Relaxed structures from a DFT study of a vacancy of C next to a vacancy of C in SiC (P63mc)

They can include metastable forms and reference structures, such as a clean host or a free molecule. Learned potentials proposed many of the starting structures, and made any amorphous part.

A periodic cell (C198Si200, charge +2), relaxed in r2SCAN:
398
Lattice="15.3893 0 0 -7.6947 13.3275 0 0 0 20.1545" pbc="T T T"
Si 6.157 5.338 -0.002
Si 9.232 5.338 -0.002
Si 7.694 8.013 0.004
Si -6.161 10.704 -0.001
Si 6.161 10.704 -0.001
C 1.528 2.573 1.847
C 13.861 2.573 1.847
C 3.054 0.001 1.876
C 12.335 0.001 1.876
C 4.615 2.656 1.887
C 7.694 2.66 1.889
C 10.774 2.656 1.887
C 0 5.295 1.879
C 3.061 5.295 1.888
C 6.154 5.328 1.891
C 9.235 5.328 1.891
C 12.328 5.295 1.888
C -1.536 7.981 1.887
C 1.536 7.981 1.887
C 4.619 7.995 1.892
C 7.694 8.005 1.898
C 10.77 7.995 1.892
C -3.079 10.655 1.889
C 0 10.653 1.888
C 3.079 10.655 1.889
C 6.179 10.699 1.905
C 9.21 10.699 1.905
C -1.544 13.324 1.886
C 1.543 13.324 1.886
Si 0 1.377 1.976
Si 3.078 1.767 2.506
Si 6.156 1.773 2.516
Si 9.233 1.773 2.516
Si 12.311 1.767 2.506
Si -1.509 4.373 2.5
Si 1.509 4.373 2.5
Si 4.615 4.432 2.515
Si 7.694 4.438 2.519
Si 10.773 4.432 2.515
Si -3.068 7.088 2.517
Si 0 7.083 2.514
Si 3.067 7.088 2.517
Si 6.157 7.104 2.523
Si 9.232 7.104 2.523
Si -4.608 9.772 2.531
Si -1.535 9.758 2.519
Si 1.535 9.758 2.519
Si 4.607 9.772 2.531
Si 7.694 9.771 2.541
Si -3.07 12.421 2.523
Si 0 12.426 2.52
Si 3.069 12.421 2.523
Si -6.085 12.42 2.62
Si 6.085 12.421 2.62
C 3.056 1.755 4.41
C 6.15 1.767 4.413
C 9.238 1.767 4.413
C 12.332 1.755 4.41
C -1.513 4.391 4.405
C 1.513 4.391 4.405
C 4.614 4.431 4.413
C 7.694 4.435 4.415
C 10.774 4.431 4.413
C -3.071 7.088 4.413
C 0 7.085 4.412
C 3.071 7.088 4.413
C 6.155 7.101 4.418
C 9.234 7.101 4.418
C -4.619 9.772 4.423
C -1.539 9.761 4.415
C 1.539 9.761 4.415
C 4.619 9.772 4.423
C 7.694 9.771 4.431
C -3.08 12.431 4.417
C 0 12.43 4.415
C 3.079 12.431 4.417
C -6.156 12.451 4.468
C 6.155 12.451 4.468
Si 4.623 2.666 5.047
Si 7.694 2.663 5.043
Si 10.766 2.666 5.047
Si 0 5.318 5.045
Si 3.082 5.312 5.042
Si 6.157 5.324 5.042
Si 9.232 5.324 5.042
Si 12.307 5.312 5.042
Si -1.536 7.984 5.041
Si 1.535 7.984 5.041
Si 4.617 7.981 5.045
Si 7.694 7.982 5.049
Si 10.772 7.981 5.045
Si -3.073 10.651 5.048
Si 0 10.651 5.042
Si 3.072 10.651 5.048
Si -1.535 13.32 5.043
Si 1.534 13.32 5.043
Si 0 0.011 5.099
Si 1.589 2.667 5.1
Si 13.8 2.667 5.1
Si 6.16 10.638 5.077
Si 9.229 10.638 5.077
Si -4.593 13.321 5.072
Si 4.593 13.321 5.072
C 1.532 2.649 6.948
C 13.857 2.649 6.948
C 4.614 2.657 6.929
C 7.694 2.659 6.927
C 10.774 2.657 6.929
C 0 5.319 6.927
C 3.073 5.319 6.925
C 6.154 5.324 6.927
C 9.234 5.324 6.927
C 12.315 5.319 6.925
C -1.538 7.988 6.927
C 1.538 7.988 6.927
C 4.615 7.989 6.929
C 7.694 7.989 6.933
C 10.774 7.989 6.929
C -3.077 10.655 6.931
C 0 10.654 6.928
C 3.076 10.655 6.931
C 6.156 10.654 6.947
C 9.233 10.654 6.947
C -4.614 13.322 6.944
C -1.539 13.32 6.928
C 1.538 13.32 6.928
C 4.613 13.322 6.944
C 0 0.001 6.957
Si 1.547 0.875 7.591
Si 4.625 0.882 7.572
Si 7.694 0.882 7.563
Si 10.764 0.882 7.572
Si 13.842 0.875 7.591
Si 6.158 3.55 7.563
Si 9.23 3.55 7.563
Si 0 3.557 7.58
Si 3.09 3.553 7.572
Si 12.299 3.553 7.572
Si -1.539 6.215 7.563
Si 1.538 6.215 7.563
Si 4.617 6.213 7.562
Si 7.694 6.211 7.564
Si 10.772 6.213 7.562
Si -3.076 8.877 7.564
Si 0 8.878 7.562
Si 3.075 8.877 7.564
Si 6.155 8.871 7.572
Si 9.234 8.871 7.572
Si -4.611 11.539 7.574
Si -1.537 11.543 7.565
Si 1.536 11.543 7.565
Si 4.61 11.539 7.574
Si 7.694 11.534 7.58
C 1.54 0.884 9.467
C 4.619 0.885 9.458
C 7.694 0.885 9.453
C 10.77 0.885 9.458
C 13.848 0.884 9.467
C 0 3.55 9.46
C 3.078 3.55 9.456
C 12.311 3.55 9.456
C 6.156 3.551 9.454
C 9.233 3.551 9.454
C -1.539 6.215 9.453
C 1.539 6.215 9.453
C 4.616 6.215 9.453
C 7.694 6.215 9.456
C 10.773 6.215 9.453
C -3.078 8.88 9.455
C 0 8.881 9.454
C 3.077 8.88 9.455
C 6.155 8.879 9.46
C 9.234 8.879 9.46
C -4.616 11.546 9.46
C -1.539 11.546 9.455
C 1.538 11.546 9.455
C 4.615 11.546 9.46
C 7.694 11.546 9.463
Si 1.54 2.663 10.087
Si 4.62 2.662 10.082
Si 7.694 2.662 10.08
Si 10.768 2.662 10.082
Si 13.848 2.663 10.087
Si -3.079 5.331 10.081
Si 0 5.331 10.082
Si 3.078 5.331 10.081
Si 6.156 5.328 10.081
Si 9.233 5.328 10.081
Si -4.616 7.992 10.083
Si -1.539 7.993 10.08
Si 1.538 7.993 10.08
Si 4.615 7.992 10.083
Si 7.694 7.991 10.086
Si -3.075 10.656 10.083
Si 0 10.657 10.081
Si 3.075 10.656 10.083
Si 6.153 10.655 10.086
Si 9.236 10.655 10.086
Si -4.612 13.322 10.087
Si -1.536 13.323 10.081
Si 1.536 13.323 10.081
Si 4.611 13.322 10.087
Si 7.694 13.322 10.09
C 0 -0.001 11.969
C 6.157 -0.001 11.965
C 9.232 -0.001 11.965
C -1.541 2.667 11.966
C 1.54 2.667 11.966
C 4.618 2.666 11.966
C 7.694 2.666 11.966
C 10.771 2.666 11.966
C -3.08 5.332 11.965
C 0 5.332 11.964
C 3.079 5.332 11.965
C 6.156 5.331 11.967
C 9.233 5.331 11.967
C -4.618 7.996 11.969
C -1.539 7.995 11.966
C 1.539 7.995 11.966
C 4.617 7.996 11.969
C 7.694 7.996 11.971
C -6.156 10.66 11.969
C -3.078 10.659 11.967
C 0 10.66 11.967
C 3.077 10.659 11.967
C 6.156 10.66 11.969
C -4.615 13.326 11.968
C 4.614 13.326 11.968
Si 0 1.779 12.593
Si 3.081 1.778 12.594
Si 6.157 1.776 12.596
Si 9.232 1.776 12.596
Si 12.308 1.778 12.594
Si -1.54 4.447 12.593
Si 1.54 4.447 12.593
Si 4.618 4.444 12.597
Si 7.694 4.443 12.598
Si 10.771 4.444 12.597
Si -3.079 7.11 12.598
Si 0 7.11 12.597
Si 3.078 7.11 12.598
Si 6.156 7.108 12.601
Si 9.233 7.108 12.601
Si -4.617 9.773 12.601
Si -1.539 9.772 12.598
Si 1.538 9.772 12.598
Si 4.617 9.773 12.601
Si 7.694 9.773 12.602
Si -6.154 12.437 12.596
Si -3.074 12.436 12.595
Si 0 12.437 12.597
Si 3.073 12.436 12.595
Si 6.154 12.437 12.596
C 0 1.784 14.481
C 3.08 1.78 14.485
C 6.157 1.778 14.49
C 9.232 1.778 14.49
C 12.308 1.78 14.485
C 4.618 4.446 14.491
C 7.694 4.445 14.494
C 10.771 4.446 14.491
C -1.541 4.452 14.483
C 1.54 4.452 14.483
C -3.081 7.114 14.493
C 0 7.113 14.491
C 3.08 7.114 14.493
C 6.157 7.112 14.497
C 9.232 7.112 14.497
C -4.62 9.778 14.497
C -1.539 9.775 14.492
C 1.539 9.775 14.492
C 4.619 9.778 14.497
C 7.694 9.778 14.497
C -6.154 12.442 14.487
C -3.072 12.438 14.485
C 0 12.439 14.491
C 3.072 12.438 14.485
C 6.154 12.442 14.487
Si 0 0.005 15.096
Si 3.086 0 15.096
Si 6.157 0.001 15.111
Si 9.231 0.001 15.111
Si 12.303 0 15.096
Si -1.542 2.676 15.094
Si 1.541 2.676 15.094
Si 4.619 2.668 15.109
Si 7.694 2.668 15.113
Si 10.77 2.668 15.109
Si -3.08 5.338 15.11
Si 0 5.337 15.107
Si 3.08 5.338 15.11
Si 6.156 5.335 15.116
Si 9.232 5.335 15.116
Si -4.62 8.002 15.118
Si -1.54 7.999 15.114
Si 1.539 7.999 15.114
Si 4.619 8.002 15.118
Si 7.694 8.001 15.12
Si -6.159 10.669 15.117
Si -3.077 10.664 15.113
Si 0 10.663 15.114
Si 3.076 10.664 15.113
Si 6.158 10.669 15.117
C 0 0.019 16.981
C 3.091 -0.001 16.977
C 6.158 0.002 17.003
C 9.231 0.002 17.003
C 12.298 -0.001 16.977
C -1.545 2.683 16.976
C 1.544 2.683 16.976
C 4.621 2.67 16.999
C 7.694 2.669 17.005
C 10.768 2.67 16.999
C -3.082 5.342 17
C 0 5.338 16.997
C 3.081 5.342 17
C 6.157 5.338 17.008
C 9.232 5.338 17.008
C -4.622 8.007 17.011
C -1.54 8 17.005
C 1.539 8 17.005
C 4.621 8.007 17.011
C 7.694 8.007 17.014
C -6.162 10.678 17.015
C -3.077 10.665 17.004
C 0 10.664 17.005
C 3.077 10.665 17.004
C 6.161 10.678 17.015
Si 1.56 0.904 17.569
Si 4.62 0.893 17.622
Si 7.694 0.892 17.63
Si 10.768 0.893 17.622
Si 13.829 0.904 17.569
Si 0 3.559 17.608
Si 3.085 3.565 17.615
Si 6.157 3.56 17.632
Si 9.231 3.56 17.632
Si 12.304 3.565 17.615
Si -1.54 6.223 17.628
Si 1.539 6.223 17.628
Si 4.619 6.228 17.634
Si 7.694 6.228 17.637
Si 10.77 6.228 17.634
Si -3.078 8.889 17.633
Si 0 8.887 17.632
Si 3.077 8.889 17.633
Si 6.158 8.9 17.641
Si 9.23 8.9 17.641
Si -4.614 11.557 17.624
Si -1.538 11.553 17.631
Si 1.537 11.553 17.631
Si 4.613 11.557 17.624
Si 7.694 11.586 17.638
C 1.593 0.921 19.434
C 13.795 0.921 19.434
C 4.622 0.891 19.526
C 7.694 0.89 19.531
C 10.767 0.891 19.526
C 0 3.547 19.509
C 3.093 3.57 19.513
C 6.158 3.559 19.531
C 9.231 3.559 19.531
C 12.296 3.57 19.513
C -1.539 6.217 19.527
C 1.538 6.217 19.527
C 4.62 6.232 19.535
C 7.694 6.233 19.537
C 10.769 6.232 19.535
C -3.077 8.888 19.533
C 0 8.884 19.53
C 3.077 8.888 19.533
C 6.162 8.917 19.545
C 9.227 8.917 19.545
C -4.613 11.559 19.528
C -1.538 11.551 19.531
C 1.538 11.551 19.531
C 4.613 11.559 19.528
C 7.694 11.636 19.574
Si 0 0.175 20.046
Si 3.079 0.006 20.116
Si 6.158 -0.001 20.145
Si 9.231 -0.001 20.145
Si 12.31 0.006 20.116
Si 1.562 2.67 20.095
Si 4.621 2.669 20.143
Si 7.694 2.668 20.15
Si 10.768 2.669 20.143
Si 13.827 2.67 20.095
Si -3.08 5.335 20.146
Si 0 5.323 20.137
Si 3.08 5.335 20.146
Si -1.538 7.993 20.148
Si 1.537 7.993 20.148
Si -3.075 10.663 20.147
Si 0 10.659 20.149
Si 3.075 10.663 20.147
Si -4.621 8.01 20.152
Si 4.62 8.01 20.152

A periodic cell (C198Si200, charge +1, net moment 1 μB), relaxed in r2SCAN:
398
Lattice="15.3893 0 0 -7.6947 13.3275 0 0 0 20.1545" pbc="T T T"
Si 6.157 5.341 0
Si 9.232 5.341 0
Si -4.619 8.01 0
Si 4.619 8.01 0
Si 7.694 8.018 0.006
Si -6.159 10.705 0.007
Si 6.159 10.705 0.007
C 3.126 0.001 1.877
C 12.263 0.001 1.877
C 1.517 2.544 1.857
C 13.871 2.544 1.857
C 4.623 2.663 1.887
C 7.694 2.667 1.889
C 10.766 2.663 1.887
C 0 5.285 1.881
C 3.059 5.291 1.89
C 6.155 5.338 1.892
C 9.234 5.338 1.892
C 12.33 5.291 1.89
C -4.617 8.003 1.893
C -1.534 7.976 1.888
C 1.534 7.976 1.888
C 4.617 8.003 1.893
C 7.694 8.024 1.899
C -6.173 10.728 1.905
C -3.071 10.655 1.89
C 0 10.651 1.889
C 3.07 10.655 1.89
C 6.172 10.728 1.905
C -1.528 13.324 1.887
C 1.528 13.324 1.887
Si -0.001 1.197 2.043
Si 3.086 1.763 2.499
Si 6.159 1.774 2.514
Si 9.23 1.774 2.514
Si 12.303 1.764 2.499
Si -1.506 4.347 2.497
Si 1.505 4.347 2.497
Si 4.617 4.436 2.513
Si 7.694 4.445 2.517
Si 10.771 4.436 2.513
Si -3.069 7.087 2.515
Si 0 7.073 2.514
Si 3.068 7.087 2.515
Si 6.158 7.117 2.521
Si 9.231 7.117 2.521
Si -4.616 9.792 2.525
Si -1.535 9.756 2.518
Si 1.535 9.756 2.518
Si 4.616 9.792 2.525
Si 7.694 9.808 2.532
Si -3.053 12.427 2.518
Si 0 12.429 2.518
Si 3.053 12.427 2.518
Si -6.097 12.518 2.578
Si 6.097 12.518 2.578
C 3.059 1.755 4.409
C 6.152 1.769 4.414
C 9.237 1.769 4.414
C 12.329 1.755 4.409
C -1.514 4.389 4.405
C 1.514 4.389 4.405
C 4.616 4.433 4.413
C 7.694 4.439 4.415
C 10.773 4.433 4.413
C -3.071 7.089 4.413
C 0 7.083 4.412
C 3.071 7.089 4.413
C 6.156 7.107 4.417
C 9.233 7.107 4.417
C -4.618 9.776 4.42
C -1.538 9.759 4.415
C 1.538 9.759 4.415
C 4.617 9.776 4.42
C 7.694 9.782 4.427
C -3.073 12.431 4.417
C 0 12.43 4.415
C 3.072 12.431 4.417
C -6.147 12.457 4.46
C 6.147 12.457 4.46
Si 4.62 2.665 5.044
Si 7.694 2.665 5.04
Si 10.769 2.665 5.044
Si 0 5.313 5.041
Si 3.08 5.31 5.038
Si 6.157 5.328 5.038
Si 9.232 5.328 5.038
Si 12.309 5.31 5.038
Si -1.536 7.982 5.038
Si 1.535 7.982 5.038
Si 4.616 7.987 5.04
Si 7.694 7.995 5.043
Si 10.773 7.987 5.04
Si -3.072 10.654 5.043
Si 0 10.651 5.039
Si 3.072 10.654 5.043
Si -1.534 13.32 5.042
Si 1.534 13.32 5.042
Si 0 0.001 5.081
Si 1.58 2.659 5.093
Si 13.809 2.659 5.093
Si 6.157 10.654 5.063
Si 9.232 10.654 5.063
Si -4.595 13.318 5.065
Si 4.594 13.318 5.065
C 0 0.003 6.949
C 1.533 2.649 6.948
C 13.856 2.649 6.948
C 4.615 2.659 6.929
C 7.694 2.661 6.927
C 10.773 2.659 6.929
C 0 5.318 6.926
C 3.073 5.319 6.924
C 6.155 5.327 6.926
C 9.234 5.327 6.926
C 12.315 5.319 6.924
C -4.615 7.991 6.927
C -1.538 7.987 6.926
C 1.537 7.987 6.926
C 4.615 7.991 6.927
C 7.694 7.993 6.93
C -3.076 10.656 6.93
C 0 10.655 6.928
C 3.075 10.656 6.93
C 6.155 10.657 6.942
C 9.234 10.657 6.942
C -4.611 13.323 6.943
C -1.538 13.322 6.93
C 1.537 13.322 6.93
C 4.61 13.323 6.943
Si 1.547 0.874 7.585
Si 4.624 0.883 7.569
Si 7.694 0.884 7.562
Si 10.765 0.883 7.569
Si 13.842 0.874 7.585
Si 0 3.554 7.577
Si 3.088 3.552 7.569
Si 6.158 3.552 7.561
Si 9.231 3.552 7.561
Si 12.301 3.552 7.568
Si -1.538 6.214 7.56
Si 1.538 6.214 7.56
Si 4.617 6.215 7.559
Si 7.694 6.216 7.56
Si 10.772 6.215 7.559
Si -3.076 8.878 7.561
Si 0 8.878 7.56
Si 3.075 8.878 7.561
Si 6.155 8.876 7.567
Si 9.234 8.876 7.567
Si -4.611 11.542 7.57
Si -1.537 11.544 7.562
Si 1.536 11.544 7.562
Si 4.611 11.542 7.57
Si 7.694 11.537 7.573
C 1.54 0.883 9.466
C 4.619 0.886 9.458
C 7.694 0.887 9.454
C 10.77 0.886 9.458
C 13.848 0.883 9.466
C 0 3.549 9.46
C 3.078 3.55 9.456
C 6.156 3.552 9.453
C 9.233 3.552 9.453
C 12.311 3.55 9.456
C -1.539 6.215 9.452
C 1.538 6.215 9.452
C 4.616 6.216 9.452
C 7.694 6.217 9.454
C 10.773 6.216 9.452
C -3.077 8.88 9.454
C 0 8.881 9.453
C 3.077 8.88 9.454
C 6.155 8.88 9.458
C 9.234 8.88 9.458
C -4.615 11.546 9.459
C -1.538 11.547 9.455
C 1.538 11.547 9.455
C 4.615 11.546 9.459
C 7.694 11.547 9.461
Si 1.541 2.663 10.085
Si 4.62 2.663 10.081
Si 7.694 2.663 10.079
Si 10.769 2.663 10.081
Si 13.848 2.663 10.085
Si -3.079 5.33 10.079
Si 0 5.33 10.081
Si 3.078 5.33 10.079
Si 6.156 5.329 10.079
Si 9.233 5.329 10.079
Si -4.616 7.993 10.081
Si -1.539 7.993 10.079
Si 1.538 7.993 10.079
Si 4.615 7.993 10.081
Si 7.694 7.993 10.083
Si -6.154 10.657 10.083
Si -3.076 10.657 10.081
Si 0 10.658 10.079
Si 3.075 10.657 10.081
Si 6.153 10.657 10.083
Si -4.612 13.322 10.085
Si -1.536 13.324 10.08
Si 1.536 13.324 10.08
Si 4.612 13.322 10.085
Si 7.694 13.322 10.088
C 0 -0.001 11.968
C 6.157 -0.001 11.965
C 9.232 -0.001 11.965
C -1.541 2.666 11.966
C 1.54 2.666 11.966
C 4.618 2.666 11.966
C 7.694 2.666 11.966
C 10.771 2.666 11.966
C -3.079 5.331 11.965
C 0 5.331 11.964
C 3.079 5.331 11.965
C 6.156 5.332 11.966
C 9.233 5.332 11.966
C -4.617 7.996 11.968
C -1.539 7.995 11.966
C 1.539 7.995 11.966
C 4.617 7.996 11.968
C 7.694 7.996 11.969
C -6.156 10.66 11.968
C -3.077 10.659 11.967
C 0 10.66 11.966
C 3.077 10.659 11.967
C 6.155 10.66 11.968
C -4.615 13.326 11.967
C 4.614 13.326 11.967
Si 0 1.778 12.594
Si 3.08 1.777 12.595
Si 6.157 1.776 12.597
Si 9.232 1.776 12.597
Si 12.308 1.777 12.595
Si -1.54 4.446 12.595
Si 1.54 4.446 12.595
Si 4.618 4.444 12.597
Si 7.694 4.443 12.598
Si 10.771 4.444 12.597
Si -3.079 7.109 12.599
Si 0 7.108 12.597
Si 3.078 7.109 12.599
Si 6.156 7.109 12.601
Si 9.233 7.109 12.601
Si -4.617 9.773 12.6
Si -1.539 9.772 12.598
Si 1.538 9.772 12.598
Si 4.616 9.773 12.6
Si 7.694 9.773 12.601
Si -6.154 12.437 12.596
Si -3.074 12.436 12.595
Si 0 12.437 12.597
Si 3.074 12.436 12.595
Si 6.154 12.437 12.596
C 0 1.782 14.483
C 3.08 1.779 14.485
C 6.157 1.778 14.49
C 9.232 1.778 14.49
C 12.308 1.779 14.485
C -1.541 4.45 14.485
C 1.54 4.45 14.485
C 4.618 4.446 14.491
C 7.694 4.445 14.493
C 10.771 4.446 14.491
C -3.08 7.112 14.493
C 0 7.111 14.491
C 3.08 7.112 14.493
C 6.157 7.112 14.496
C 9.232 7.112 14.496
C -4.619 9.777 14.496
C -1.539 9.773 14.492
C 1.538 9.773 14.492
C 4.618 9.777 14.496
C 7.694 9.778 14.496
C -6.154 12.441 14.487
C -3.073 12.437 14.485
C 0 12.438 14.49
C 3.072 12.437 14.485
C 6.154 12.441 14.487
Si 0 0.004 15.101
Si 3.085 -0.001 15.1
Si 6.157 0 15.112
Si 9.231 0 15.112
Si 12.304 -0.001 15.1
Si -1.541 2.673 15.1
Si 1.54 2.673 15.1
Si 4.619 2.668 15.111
Si 7.694 2.668 15.114
Si 10.77 2.668 15.111
Si -3.08 5.336 15.113
Si 0 5.334 15.111
Si 3.079 5.336 15.113
Si 6.156 5.335 15.118
Si 9.232 5.335 15.118
Si -4.619 8.001 15.119
Si -1.54 7.998 15.115
Si 1.539 7.998 15.115
Si 4.618 8.001 15.119
Si 7.694 8.002 15.121
Si -6.158 10.668 15.118
Si -3.077 10.663 15.114
Si 0 10.662 15.115
Si 3.076 10.663 15.114
Si 6.157 10.668 15.118
C 0 0.015 16.983
C 3.091 -0.001 16.98
C 6.159 0.001 17.001
C 9.23 0.001 17.001
C 12.298 -0.001 16.98
C -1.544 2.678 16.981
C 1.543 2.678 16.981
C 4.62 2.67 16.999
C 7.694 2.67 17.004
C 10.769 2.67 16.999
C -3.081 5.338 17.002
C 0 5.333 17
C 3.081 5.338 17.002
C 6.157 5.338 17.008
C 9.232 5.338 17.008
C -4.621 8.005 17.011
C -1.54 7.998 17.005
C 1.539 7.998 17.005
C 4.62 8.005 17.011
C 7.694 8.008 17.013
C -6.16 10.676 17.012
C -3.076 10.664 17.004
C 0 10.662 17.004
C 3.076 10.664 17.004
C 6.159 10.676 17.012
Si 1.558 0.898 17.584
Si 4.622 0.892 17.624
Si 7.694 0.892 17.631
Si 10.767 0.892 17.624
Si 13.831 0.898 17.584
Si 0 3.553 17.617
Si 3.082 3.56 17.623
Si 6.157 3.56 17.633
Si 9.232 3.56 17.633
Si 12.307 3.56 17.623
Si -1.539 6.22 17.631
Si 1.539 6.22 17.631
Si 4.618 6.227 17.637
Si 7.694 6.23 17.639
Si 10.771 6.227 17.637
Si -3.077 8.888 17.635
Si 0 8.885 17.633
Si 3.077 8.888 17.635
Si 6.157 8.9 17.643
Si 9.232 8.9 17.643
Si -4.613 11.557 17.629
Si -1.538 11.552 17.632
Si 1.537 11.552 17.632
Si 4.613 11.557 17.629
Si 7.694 11.579 17.639
C 1.587 0.907 19.447
C 13.802 0.907 19.447
C 4.628 0.894 19.523
C 7.694 0.893 19.528
C 10.761 0.894 19.523
C 0 3.539 19.515
C 3.087 3.562 19.519
C 6.158 3.563 19.531
C 9.231 3.563 19.531
C 12.302 3.562 19.519
C -1.537 6.213 19.529
C 1.537 6.213 19.529
C 4.617 6.23 19.537
C 7.694 6.237 19.538
C 10.772 6.23 19.537
C -3.075 8.886 19.533
C 0 8.882 19.53
C 3.075 8.886 19.533
C 6.158 8.916 19.545
C 9.23 8.916 19.545
C -4.61 11.558 19.528
C -1.536 11.551 19.53
C 1.536 11.551 19.53
C 4.609 11.558 19.528
C 7.694 11.616 19.561
Si 3.09 0.007 20.129
Si 6.161 0.001 20.148
Si 9.228 0.001 20.148
Si 12.299 0.007 20.129
Si 0 0.132 20.071
Si 1.553 2.653 20.12
Si 4.621 2.67 20.146
Si 10.768 2.67 20.146
Si 13.836 2.653 20.12
Si 0 5.313 20.141
Si 3.077 5.328 20.15
Si 12.311 5.328 20.15
Si -1.537 7.99 20.15
Si 1.537 7.99 20.15
Si 7.694 2.67 20.151
Si -3.074 10.663 20.15
Si 0 10.658 20.151
Si 3.073 10.663 20.15
